Relaxed structures from a DFT study of a Si dangling bond (backed by three Si) near the interface of Al2O3 on Si(001)

They can include metastable forms and reference structures, such as a clean host or a free molecule. Learned potentials proposed many of the starting structures, and made any amorphous part.

A reaction's end (Al54H5O94Si104, net moment 1 μB), relaxed in r2SCAN under constraints:
257
Lattice="10.8885 0 0 0 10.8885 0 0.0498 0.3116 31.9149" pbc="T T T"
O 1.428 4.233 0.038
O 4.035 7.067 0.114
Si 0.221 5.296 0.527
Si 5.105 5.893 0.538
Si 5.99 10.43 0.517
Si 8.355 2.577 0.556
Si 10.689 0.443 0.704
Si 2.543 3.188 0.712
Si 3.026 8.223 0.698
Si 7.676 8.8 0.829
Si 6.849 1.341 1.848
Si 1.369 6.953 1.817
Si 9.548 4.165 1.877
Si 6.782 6.939 1.867
Si 9.498 9.706 1.923
Si 1.411 1.557 1.982
Si 4.089 4.337 1.998
Si 4.274 9.675 1.982
Si 2.821 0.148 3.241
Si 5.5 2.836 3.162
Si 8.193 5.578 3.183
Si 0.03 8.309 3.193
Si 10.873 2.862 3.337
Si 2.693 5.658 3.326
Si 8.192 0.145 3.359
Si 5.511 8.265 3.364
Si 4.14 1.531 4.606
Si 6.836 4.213 4.561
Si 9.543 6.955 4.575
Si 1.401 9.675 4.57
Si 9.542 1.514 4.705
Si 1.365 4.249 4.656
Si 4.078 6.967 4.692
Si 6.858 9.639 4.697
Si 0.05 0.13 5.976
Si 5.475 0.151 5.996
Si 2.754 2.871 5.974
Si 8.173 2.897 6.003
Si 5.471 5.565 5.958
Si 10.893 5.613 5.988
Si 2.724 8.338 6.004
Si 8.222 8.285 6.015
Si 1.396 1.499 7.342
Si 4.115 4.225 7.332
Si 6.83 6.922 7.344
Si 9.586 9.667 7.348
Si 6.83 1.516 7.365
Si 9.541 4.25 7.358
Si 1.375 6.967 7.358
Si 4.096 9.684 7.356
Si 2.739 0.141 8.721
Si 8.218 0.143 8.7
Si 0.017 2.861 8.696
Si 5.459 2.882 8.707
Si 2.76 5.59 8.69
Si 8.19 5.593 8.729
Si 0.032 8.325 8.726
Si 5.468 8.304 8.696
Si 4.105 1.509 10.049
Si 1.387 4.228 10.041
Si 6.851 9.664 10.049
Si 9.557 1.502 10.096
Si 6.832 4.224 10.078
Si 4.12 6.936 10.076
Si 9.548 6.982 10.068
Si 1.379 9.673 10.104
Si 5.507 0.173 11.375
Si 2.729 2.845 11.397
Si 8.163 2.851 11.45
Si 0.028 5.61 11.381
Si 2.745 8.288 11.429
Si 10.902 0.135 11.486
Si 5.52 5.606 11.451
Si 8.193 8.318 11.452
Si 4.147 4.171 12.704
Si 9.526 4.285 12.72
Si 4.168 9.68 12.682
Si 1.39 1.514 12.82
Si 6.818 1.475 12.848
Si 1.366 6.927 12.794
Si 6.888 6.959 12.866
Si 9.506 9.675 12.865
Si 2.807 5.512 14.019
Si 10.83 2.936 14.07
Si 5.512 8.414 14.113
Si 2.84 10.982 14.071
Si 5.435 2.853 14.175
Si 8.258 5.564 14.241
Si 10.862 8.268 14.181
Si 8.137 0.14 14.29
Si 4.133 6.965 15.271
Si 1.431 4.184 15.378
Si 1.421 9.667 15.383
Si 9.487 1.651 15.534
Si 6.81 4.186 15.548
Si 4.089 1.46 15.567
Si 9.584 6.931 15.701
Si 6.753 9.67 15.729
Si 0.448 0.599 16.43
Si 2.152 2.275 16.58
Si 2.658 8.131 16.629
Si 5.668 5.894 16.656
Si 0.508 5.796 16.773
Si 7.957 8.086 17.041
Si 5.581 0.419 17.104
Si 7.942 2.72 17.051
O 1.561 7.009 17.185
O 6.836 6.888 17.308
O 6.955 1.373 17.52
H 4.868 5.355 17.773
O 3.592 8.715 17.799
H 0.137 0.311 17.859
O 2.207 2.345 18.244
O 0.426 5.024 18.219
O 8.503 8.742 18.409
O 8.277 3.341 18.481
O 5.187 0.361 18.744
Al 1.617 0.844 19.289
Al 1.08 3.618 19.251
O 1.512 10.019 19.28
Al 7.021 0.878 19.414
Al 3.741 8.264 19.457
O 8.783 0.603 19.606
O 2.525 4.667 19.576
O 5.443 7.618 19.59
O 0.346 2.048 19.677
O 5.445 4.685 19.828
Al 1.179 6.041 19.75
O 7.934 5.613 19.857
Al 8.648 9.631 19.94
Al 6.271 6.157 20.015
O 2.262 7.467 20.009
Al 7.624 3.776 20.148
O 10.704 7.196 20.091
O 6.584 2.284 20.326
O 6.909 10.161 20.337
Al 0.869 8.772 20.353
Al 4.438 11.081 20.427
O 2.895 1.04 20.516
Al 9.836 1.6 20.624
Al 3.923 4.418 20.568
O 0.319 4.668 20.594
Al 9.133 6.629 20.7
O 4.29 9.385 20.716
O 10.181 9.619 20.8
Al 6.034 8.693 20.982
O 8.092 8.102 21.09
O 9.076 3.132 21.161
O 4.147 3.03 21.631
O 6.113 6.62 21.772
O 5.226 0.725 21.936
O 10.635 0.926 22.032
O 3.417 5.488 21.996
Al 2.832 1.895 22.067
Al 5.86 2.493 22.071
O 6.938 4.051 22.056
Al 10.447 4.432 22.149
O 1.391 9.209 22.11
O 9.097 5.685 22.227
O 1.544 3.097 22.392
Al 10.653 10.032 22.509
Al 4.663 6.458 22.744
O 6.23 9.127 22.747
O 7.377 1.661 22.911
Al 8.228 8.435 22.891
Al 6.679 10.921 22.898
Al 8.339 3.11 22.97
Al 2.185 4.636 22.974
O 0.729 5.593 23.074
Al 7.238 5.566 23.094
O 10.016 8.297 23.18
O 8.371 10.215 23.219
O 2.2 0.871 23.338
O 3.994 7.957 23.256
O 10.084 3.157 23.445
Al 2.443 8.766 23.404
Al 0.442 1.796 23.509
O 7.671 7.133 23.949
O 5.313 2.728 23.975
O 5.501 5.564 23.979
Al 10.922 6.988 23.96
O 10.751 10.831 24.238
O 7.976 4.343 24.305
Al 5.004 9.167 24.27
O 3.008 4.13 24.428
O 5.755 10.82 24.502
O 1.485 7.841 24.576
Al 4.767 4.203 24.709
O 3.225 9.737 24.739
Al 9.135 10.49 24.811
Al 2.185 0.449 25.09
Al 5.106 1.418 25.096
O 1.064 2.05 25.299
O 10.265 6.177 25.383
Al 8.892 5.058 25.594
Al 7.413 7.661 25.637
O 5.726 8.273 25.633
O 3.476 1.578 25.705
O 8.558 9.041 25.651
Al 2.328 3.169 25.855
O 8.543 0.591 26.179
Al 2.06 8.457 26.179
O 7.715 6.072 26.433
O 1.47 10.236 26.423
O 4.501 4.334 26.488
O 5.893 2.003 26.582
O 1.851 4.914 26.552
O 9.893 4.22 26.816
O 3.508 7.426 26.751
Al 0.283 5.764 26.95
Al 3.394 5.695 27.057
Al 7.374 1.371 27.2
O 0.879 7.544 27.208
Al 8.237 9.756 27.305
Al 5.21 8.097 27.403
O 7.285 8.277 27.63
O 2.748 2.88 27.741
Al 4.737 2.857 27.685
Al 0.42 10.88 27.701
O 9.957 9.728 27.871
Al 9.694 2.983 28.001
O 7.983 2.656 28.184
Al 7.641 6.585 28.156
O 7.094 10.878 28.244
O 10.624 1.517 28.338
O 5.69 6.55 28.277
O 9.515 6.817 28.404
Al 10.639 8.144 28.422
O 4.712 9.427 28.351
O 0.559 5.213 28.704
O 4.439 1.34 28.789
O 3.34 5.273 28.842
Al 2.707 1.514 28.949
O 5.624 3.777 28.949
Al 1.939 4.176 28.887
O 1.787 10.91 28.927
Al 5.469 10.742 29.125
O 7.99 5.245 29.307
Al 5.023 5.401 29.416
Al 7.303 3.654 29.534
Al 9.846 5.403 29.612
O 9.923 3.516 29.691
O 1.661 2.67 29.899
O 0.333 8.661 29.94
Al 10.86 2.079 30.199
H 8.301 9.787 30.175
O 8.527 8.888 30.448
Al 1.354 9.937 30.375
H 9.516 8.851 30.494
O 5.758 10.884 30.84
O 0.402 0.439 31.048
O 5.527 5.528 31.041
O 7.542 3.157 31.15
O 10.304 6.043 31.155
O 2.606 9.515 31.421
H 3.41 2.87 31.552
O 9.774 1.977 31.887

A reaction's end (Al54H5O94Si104, net moment 1 μB), relaxed in r2SCAN:
257
Lattice="10.8885 0 0 0 10.8885 0 0.0498 0.3116 31.9149" pbc="T T T"
O 4.061 7.061 0.074
Si 6.078 10.389 0.442
Si 0.198 5.303 0.546
Si 5.137 5.903 0.521
Si 8.36 2.579 0.55
Si 10.71 0.492 0.726
Si 2.536 3.24 0.657
Si 3.043 8.214 0.651
Si 7.868 8.747 0.728
Si 6.875 1.316 1.815
Si 1.387 6.962 1.8
Si 6.839 6.961 1.836
Si 9.555 4.148 1.887
Si 4.319 9.677 1.908
Si 1.453 1.596 1.955
Si 4.104 4.343 1.963
Si 9.561 9.749 1.951
Si 5.51 2.82 3.118
Si 2.869 0.162 3.184
Si 8.218 5.585 3.175
Si 0.068 8.316 3.192
Si 0.023 2.868 3.326
Si 2.715 5.658 3.304
Si 5.544 8.289 3.324
Si 8.2 0.151 3.356
Si 6.853 4.202 4.53
Si 1.452 9.69 4.542
Si 4.161 1.534 4.589
Si 9.57 6.962 4.571
Si 9.575 1.512 4.687
Si 1.389 4.259 4.654
Si 4.119 6.97 4.653
Si 6.872 9.648 4.697
Si 5.495 5.561 5.932
Si 0.083 0.129 5.958
Si 5.489 0.162 5.991
Si 2.776 2.873 5.961
Si 8.198 2.895 5.981
Si 0.028 5.622 5.985
Si 2.767 8.345 5.973
Si 8.242 8.288 6.005
Si 1.415 1.504 7.328
Si 6.854 1.523 7.35
Si 4.137 4.23 7.313
Si 9.563 4.25 7.341
Si 6.848 6.922 7.325
Si 1.408 6.98 7.334
Si 4.117 9.691 7.345
Si 9.609 9.674 7.33
Si 2.756 0.146 8.709
Si 8.24 0.149 8.686
Si 0.034 2.863 8.684
Si 5.481 2.888 8.692
Si 2.781 5.596 8.673
Si 8.209 5.594 8.712
Si 0.058 8.332 8.707
Si 5.487 8.305 8.681
Si 4.123 1.516 10.036
Si 1.405 4.235 10.027
Si 6.869 9.669 10.035
Si 9.573 1.508 10.09
Si 6.849 4.231 10.068
Si 4.137 6.942 10.066
Si 9.569 6.987 10.051
Si 1.394 9.681 10.095
Si 5.523 0.179 11.361
Si 2.744 2.853 11.383
Si 8.178 2.858 11.44
Si 0.044 5.616 11.367
Si 5.535 5.613 11.44
Si 2.76 8.295 11.418
Si 8.211 8.323 11.437
Si 0.028 0.141 11.477
Si 4.159 4.18 12.694
Si 9.539 4.293 12.709
Si 4.181 9.689 12.671
Si 1.402 1.523 12.808
Si 6.83 1.483 12.836
Si 1.378 6.936 12.781
Si 6.902 6.968 12.853
Si 9.518 9.683 12.854
Si 2.818 5.521 14.01
Si 10.84 2.944 14.062
Si 5.523 8.422 14.103
Si 2.851 10.991 14.062
Si 5.446 2.862 14.166
Si 8.27 5.573 14.231
Si 10.871 8.276 14.171
Si 8.148 0.148 14.282
Si 4.142 6.975 15.265
Si 1.438 4.196 15.37
Si 1.43 9.675 15.372
Si 9.495 1.661 15.53
Si 6.821 4.197 15.539
Si 4.096 1.473 15.56
Si 9.59 6.944 15.695
Si 6.76 9.68 15.722
Si 0.461 0.61 16.419
Si 2.159 2.289 16.572
Si 5.678 5.903 16.649
Si 2.663 8.139 16.622
Si 0.511 5.807 16.765
Si 7.947 2.731 17.046
Si 7.96 8.098 17.037
Si 5.584 0.43 17.095
O 1.568 7.016 17.184
O 6.839 6.9 17.311
O 6.956 1.385 17.518
H 4.877 5.36 17.764
O 3.586 8.729 17.799
H 0.156 0.326 17.852
O 2.197 2.36 18.239
O 0.419 5.039 18.215
O 8.499 8.754 18.411
O 8.274 3.349 18.481
O 5.186 0.376 18.739
Al 1.073 3.632 19.242
Al 1.604 0.856 19.277
O 1.502 10.03 19.29
Al 7.013 0.895 19.407
Al 3.727 8.279 19.456
O 8.776 0.617 19.605
O 2.515 4.683 19.574
O 5.429 7.63 19.598
O 0.339 2.063 19.679
Al 1.168 6.054 19.742
O 5.437 4.697 19.832
O 7.923 5.624 19.858
Al 8.64 9.647 19.938
Al 6.261 6.171 20.018
O 2.25 7.48 20.014
Al 7.615 3.788 20.141
O 10.693 7.209 20.092
O 6.577 2.298 20.327
O 6.902 10.18 20.341
Al 4.428 0.211 20.417
Al 0.857 8.783 20.357
O 2.884 1.055 20.508
Al 9.826 1.617 20.621
Al 3.911 4.433 20.565
O 0.311 4.682 20.593
Al 9.12 6.645 20.696
O 4.278 9.404 20.712
O 10.168 9.629 20.807
Al 6.02 8.715 20.977
O 8.076 8.115 21.088
O 9.066 3.148 21.163
O 4.132 3.043 21.625
O 6.104 6.624 21.779
O 5.212 0.74 21.932
O 10.617 0.941 22.034
O 3.404 5.5 22
Al 2.818 1.906 22.059
Al 5.845 2.509 22.067
O 6.926 4.063 22.063
Al 10.428 4.447 22.142
O 1.375 9.214 22.12
O 9.083 5.703 22.228
O 1.53 3.109 22.395
Al 10.64 10.046 22.512
Al 4.65 6.471 22.746
O 6.211 9.139 22.747
O 7.359 1.677 22.92
Al 8.212 8.45 22.885
Al 6.662 10.936 22.895
Al 8.324 3.124 22.973
Al 2.167 4.651 22.972
O 0.71 5.608 23.078
Al 7.222 5.581 23.092
O 9.997 8.313 23.19
O 8.352 10.229 23.222
O 2.184 0.885 23.334
O 3.977 7.967 23.265
O 10.069 3.177 23.445
Al 2.424 8.772 23.416
Al 0.427 1.818 23.502
O 7.658 7.151 23.949
O 5.283 2.745 23.967
O 5.485 5.58 23.988
Al 10.906 7.003 23.961
O 10.738 10.838 24.239
O 7.966 4.363 24.312
Al 4.985 9.181 24.273
O 2.981 4.153 24.436
O 5.733 10.834 24.501
O 1.463 7.852 24.595
Al 4.743 4.218 24.709
O 3.203 9.749 24.749
Al 9.116 10.511 24.811
Al 2.157 0.462 25.084
Al 5.077 1.433 25.085
O 1.039 2.067 25.296
O 10.257 6.205 25.399
Al 8.884 5.082 25.596
Al 7.392 7.679 25.628
O 5.708 8.286 25.642
O 3.45 1.59 25.702
O 8.512 9.074 25.667
Al 2.306 3.18 25.855
O 8.549 0.641 26.162
Al 2.032 8.479 26.194
O 7.711 6.104 26.436
O 1.435 10.255 26.419
O 4.476 4.345 26.49
O 5.866 2.034 26.563
O 1.832 4.933 26.573
O 9.879 4.257 26.837
O 3.474 7.437 26.755
Al 0.28 5.789 26.958
Al 3.385 5.706 27.067
Al 7.352 1.402 27.163
O 0.845 7.585 27.255
Al 8.192 9.777 27.319
Al 5.176 8.105 27.403
O 2.714 2.889 27.733
Al 4.703 2.859 27.678
O 7.259 8.297 27.682
Al 0.375 10.905 27.685
O 9.916 9.752 27.88
Al 9.665 2.995 27.996
O 7.957 2.669 28.176
Al 7.601 6.592 28.157
O 7.035 10.904 28.177
O 10.595 1.535 28.336
O 5.653 6.545 28.26
O 4.665 9.432 28.341
O 9.455 6.872 28.486
Al 10.585 8.184 28.453
O 0.539 5.266 28.728
O 4.397 1.338 28.77
Al 2.663 1.511 28.934
O 5.59 3.772 28.95
Al 1.908 4.192 28.886
O 3.317 5.281 28.852
O 1.735 10.898 28.919
Al 5.444 10.75 29.088
O 7.959 5.241 29.291
Al 5.001 5.4 29.417
Al 7.268 3.652 29.534
Al 9.811 5.399 29.603
O 9.912 3.54 29.679
O 1.629 2.678 29.881
O 0.156 8.733 30.028
Al 10.833 2.093 30.205
Al 1.302 9.958 30.389
H 9.699 8.697 30.801
O 5.771 10.876 30.791
O 5.568 5.539 31.021
O 0.42 0.473 31.066
O 7.544 3.171 31.144
O 10.192 6.072 31.192
O 8.825 8.306 31.218
O 2.595 9.444 31.334
H 9.159 7.363 31.372
H 3.396 2.957 31.474
O 9.786 2.004 31.857
O 1.445 4.585 31.888

A reaction's end (Al54H5O94Si104, net moment 1 μB), relaxed in r2SCAN:
257
Lattice="10.8885 0 0 0 10.8885 0 0.0498 0.3116 31.9149" pbc="T T T"
O 1.472 4.251 0.02
O 4.079 7.026 0.151
Si 8.462 2.496 0.49
Si 0.244 5.288 0.517
Si 5.151 5.861 0.546
Si 6.03 10.418 0.458
Si 3.058 8.231 0.586
Si 7.792 8.757 0.593
Si 0.104 0.111 0.735
Si 2.563 3.178 0.696
H 1.068 9.813 0.946
Si 6.893 1.331 1.806
Si 9.566 4.139 1.848
Si 1.384 6.986 1.758
Si 6.844 6.968 1.809
Si 4.279 9.689 1.914
Si 9.451 9.725 1.942
Si 1.415 1.573 1.978
Si 4.11 4.316 1.992
Si 5.533 2.815 3.136
Si 8.223 5.576 3.146
Si 2.853 0.173 3.21
Si 0.014 8.307 3.157
Si 10.892 2.871 3.321
Si 2.699 5.666 3.278
Si 5.527 8.275 3.302
Si 8.158 0.137 3.369
Si 6.86 4.211 4.522
Si 1.418 9.674 4.512
Si 4.169 1.526 4.592
Si 1.376 4.259 4.63
Si 9.566 6.944 4.553
Si 4.105 6.967 4.63
Si 9.552 1.505 4.666
Si 6.836 9.637 4.694
Si 0.072 0.121 5.939
Si 2.774 2.875 5.947
Si 5.49 5.562 5.921
Si 5.477 0.149 6.006
Si 8.191 2.889 5.977
Si 0.02 5.609 5.981
Si 2.749 8.341 5.957
Si 8.234 8.274 5.989
Si 1.403 1.503 7.308
Si 6.843 1.522 7.346
Si 4.126 4.235 7.303
Si 9.551 4.246 7.337
Si 6.834 6.924 7.315
Si 1.395 6.977 7.324
Si 4.093 9.684 7.343
Si 9.593 9.672 7.311
Si 2.738 0.145 8.708
Si 8.232 0.145 8.684
Si 0.029 2.858 8.682
Si 5.47 2.888 8.691
Si 2.773 5.595 8.672
Si 8.197 5.592 8.71
Si 0.045 8.329 8.7
Si 5.476 8.303 8.682
Si 4.106 1.518 10.026
Si 1.393 4.237 10.017
Si 9.553 6.989 10.04
Si 6.857 9.671 10.027
Si 9.561 1.508 10.079
Si 6.835 4.234 10.061
Si 4.124 6.943 10.06
Si 1.376 9.683 10.086
Si 5.51 0.18 11.361
Si 2.734 2.854 11.387
Si 8.167 2.859 11.441
Si 0.032 5.615 11.367
Si 5.521 5.611 11.447
Si 2.749 8.297 11.42
Si 8.201 8.324 11.44
Si 10.902 0.141 11.48
Si 4.147 4.178 12.697
Si 9.527 4.295 12.707
Si 4.169 9.693 12.67
Si 1.389 1.525 12.805
Si 6.814 1.487 12.834
Si 1.366 6.937 12.777
Si 6.889 6.968 12.851
Si 9.504 9.688 12.855
Si 2.804 5.521 14.018
Si 10.827 2.943 14.067
Si 5.515 8.427 14.111
Si 2.842 10.996 14.066
Si 5.433 2.862 14.18
Si 8.259 5.572 14.236
Si 10.865 8.277 14.174
Si 8.13 0.15 14.286
Si 4.138 6.971 15.261
Si 1.429 4.187 15.372
Si 1.422 9.679 15.369
Si 9.479 1.658 15.527
Si 6.815 4.194 15.544
Si 4.083 1.472 15.57
Si 9.584 6.943 15.686
Si 6.747 9.688 15.727
Si 0.435 0.599 16.43
Si 2.14 2.279 16.592
Si 2.663 8.143 16.626
Si 5.67 5.903 16.658
Si 0.506 5.806 16.768
Si 7.961 8.101 17.04
Si 5.571 0.435 17.122
Si 7.938 2.725 17.065
O 1.56 7.021 17.149
O 6.838 6.906 17.282
O 6.945 1.385 17.524
H 0.108 0.294 17.849
H 4.879 5.358 17.777
O 3.592 8.718 17.799
O 2.192 2.353 18.249
O 0.422 5.039 18.207
O 8.512 8.753 18.4
O 8.284 3.354 18.483
O 5.166 0.377 18.751
Al 1.603 0.855 19.31
Al 1.04 3.633 19.269
O 1.494 10.031 19.274
Al 7.009 0.879 19.44
Al 3.741 8.26 19.462
O 8.77 0.606 19.612
O 2.483 4.67 19.61
O 5.442 7.617 19.591
O 0.322 2.052 19.671
O 5.396 4.708 19.827
Al 1.156 6.052 19.775
O 7.916 5.613 19.871
Al 8.639 9.626 19.95
O 2.249 7.476 19.997
Al 6.253 6.153 20.053
O 10.689 7.213 20.099
Al 7.638 3.776 20.171
O 6.575 2.303 20.323
O 6.897 10.147 20.313
Al 4.417 0.199 20.448
Al 0.858 8.788 20.365
O 2.875 1.049 20.534
Al 9.823 1.594 20.64
Al 3.892 4.43 20.592
O 0.245 4.69 20.574
Al 9.128 6.619 20.725
O 4.279 9.388 20.715
O 10.172 9.632 20.805
Al 6.025 8.693 20.994
O 8.087 8.102 21.099
O 9.069 3.124 21.173
O 4.13 3.032 21.637
O 6.097 6.637 21.791
O 5.238 0.726 21.929
O 10.634 0.929 22.035
O 3.405 5.504 22.012
Al 2.786 1.933 22.073
Al 5.847 2.501 22.085
O 6.929 4.061 22.061
O 1.381 9.216 22.118
Al 10.458 4.422 22.169
O 9.089 5.674 22.247
O 1.507 3.153 22.353
Al 10.634 10.034 22.525
Al 4.653 6.465 22.772
O 6.223 9.138 22.752
O 7.372 1.67 22.91
Al 8.212 8.442 22.909
Al 6.675 10.931 22.922
Al 8.33 3.119 22.99
Al 2.176 4.657 22.997
O 0.721 5.615 23.073
Al 7.229 5.57 23.124
O 10.003 8.301 23.187
O 8.366 10.222 23.229
O 2.167 0.918 23.348
O 3.982 7.963 23.271
Al 2.433 8.778 23.422
Al 0.407 1.777 23.548
O 10.073 3.154 23.461
O 5.301 2.726 23.974
O 5.491 5.555 23.991
Al 10.909 6.998 23.979
O 7.657 7.143 23.97
O 10.729 10.842 24.238
O 7.964 4.345 24.323
Al 4.988 9.182 24.288
O 2.998 4.106 24.424
O 5.756 10.83 24.515
O 1.471 7.856 24.593
Al 4.752 4.195 24.728
O 3.229 9.787 24.701
Al 9.116 10.51 24.837
Al 2.179 0.458 25.104
Al 5.092 1.424 25.11
O 1.046 2.055 25.315
O 10.247 6.178 25.388
Al 8.877 5.059 25.619
O 5.702 8.27 25.644
O 3.464 1.587 25.721
Al 7.395 7.673 25.668
O 8.517 9.074 25.681
Al 2.303 3.181 25.879
O 8.565 0.657 26.161
Al 2.005 8.439 26.224
O 1.437 10.221 26.402
O 4.471 4.335 26.499
O 1.837 4.94 26.514
O 7.703 6.078 26.452
O 5.883 2.033 26.575
O 9.886 4.226 26.831
O 3.47 7.426 26.769
Al 0.277 5.751 26.955
Al 3.366 5.693 27.084
Al 7.37 1.39 27.177
O 0.824 7.537 27.231
Al 5.18 8.091 27.416
Al 8.213 9.748 27.366
Al 4.71 2.85 27.693
O 7.262 8.267 27.66
Al 0.398 10.87 27.712
O 2.7 2.897 27.753
O 9.935 9.716 27.906
Al 9.698 2.967 28.01
O 7.98 2.655 28.184
Al 7.615 6.575 28.185
O 7.046 10.889 28.185
O 10.629 1.512 28.333
O 5.657 6.538 28.285
O 4.687 9.43 28.34
O 9.465 6.837 28.475
Al 10.613 8.14 28.486
O 0.552 5.222 28.707
O 4.401 1.339 28.766
Al 2.663 1.505 28.942
O 3.32 5.259 28.868
O 1.796 10.874 28.878
O 5.609 3.758 28.956
Al 1.911 4.165 28.96
Al 5.449 10.749 29.099
O 7.962 5.224 29.317
Al 5.012 5.378 29.427
Al 7.293 3.627 29.544
Al 9.823 5.387 29.619
O 9.925 3.519 29.685
O 1.645 2.652 29.932
O 0.354 8.615 29.985
Al 10.823 2.056 30.272
Al 1.399 9.896 30.349
O 5.739 10.926 30.808
H 9.336 8.53 30.892
O 0.454 0.414 30.977
O 5.545 5.49 31.047
O 8.382 8.705 30.98
O 7.548 3.125 31.157
O 10.297 6.02 31.165
O 2.803 9.4 31.174
H 3.44 2.861 31.546
O 9.852 1.968 31.857
